Relaxed structures: In0.5625Al0.3125Ga0.125As/In0.75Al0.25As on InP(001)

Each layer is strained to the substrate's lattice, and an alloy is one quasirandom cell.

A superlattice of the two layers (Al11As48Ga4In33), relaxed in r2SCAN:
96
Lattice="8.3226 0 0 0 8.3226 0 0 0 35.9369" pbc="T T T"
Ga 4.203 4.166 0.796
In 8.279 4.167 0.815
In 4.202 8.318 0.816
In 8.27 8.319 0.782
As 2.189 4.174 2.176
As 6.13 4.173 2.347
As 2.066 8.307 2.284
As 6.244 8.318 2.456
In 2.116 2.113 3.753
Ga 6.202 2.114 3.756
In 2.118 6.205 3.802
Al 6.207 6.215 3.777
As 8.225 2.191 5.15
As 8.207 6.131 5.194
As 4.256 2.08 5.265
As 4.282 6.243 5.308
Al 4.212 0.018 6.632
In 8.266 0.018 6.625
Al 4.209 4.144 6.624
Al 8.269 4.142 6.618
As 2.077 4.154 7.884
As 2.187 0 8
As 6.24 4.059 8.029
As 6.124 0.101 8.147
In 2.118 2.115 9.536
Al 6.211 2.118 9.54
In 2.125 6.2 9.528
In 6.213 6.206 9.531
As 8.215 2.075 10.936
As 8.32 6.254 11.032
As 4.277 2.194 11.052
As 4.182 6.133 11.147
In 4.217 0.027 12.545
In 8.266 4.137 12.534
In 8.253 0.031 12.569
Ga 4.22 4.139 12.562
As 2.173 4.136 13.895
As 2.088 0.018 14.02
As 6.154 4.162 14.11
As 6.217 0.007 14.235
In 2.115 2.12 15.528
Ga 6.204 2.122 15.54
In 2.117 6.197 15.491
Al 6.209 6.21 15.531
As 8.228 2.104 16.932
As 8.234 6.218 16.908
As 4.254 2.187 17.038
As 4.255 6.135 17.013
Al 4.195 4.168 18.486
In 8.296 4.169 18.526
In 4.188 8.315 18.471
In 8.29 8.317 18.471
As 2.204 4.172 19.928
As 6.12 4.168 19.987
As 2.089 8.308 20.003
As 6.229 8.313 20.061
In 2.147 2.097 21.533
In 6.178 2.097 21.569
In 2.149 6.222 21.578
In 6.181 6.222 21.59
As 0.009 2.09 23.012
As 8.32 6.232 23.057
As 4.153 2.079 23.227
As 4.175 6.242 23.271
Al 4.175 0.019 24.597
In 8.301 0.019 24.592
Al 4.176 4.142 24.592
In 8.301 4.142 24.592
As 2.187 0.002 26.008
As 2.179 4.159 25.987
As 6.127 0.102 26.095
As 6.137 4.059 26.075
In 2.131 2.092 27.563
Al 6.188 2.094 27.555
In 2.139 6.229 27.556
In 6.188 6.231 27.552
As 8.223 2.072 28.94
As 0.004 6.254 29.036
As 4.263 2.177 29.093
As 4.163 6.147 29.192
In 8.312 4.137 30.548
In 4.174 0.026 30.594
In 8.309 0.028 30.582
Al 4.176 4.137 30.581
As 2.177 4.137 32.011
As 6.149 4.155 32.021
As 2.087 0.018 32.148
As 6.237 0.004 32.16
In 2.122 6.196 33.647
In 6.211 6.196 33.644
In 2.121 2.123 33.683
In 6.209 2.125 33.656
As 8.309 2.1 35.181
As 8.315 6.223 35.161
As 4.184 2.179 35.297
As 4.181 6.144 35.276
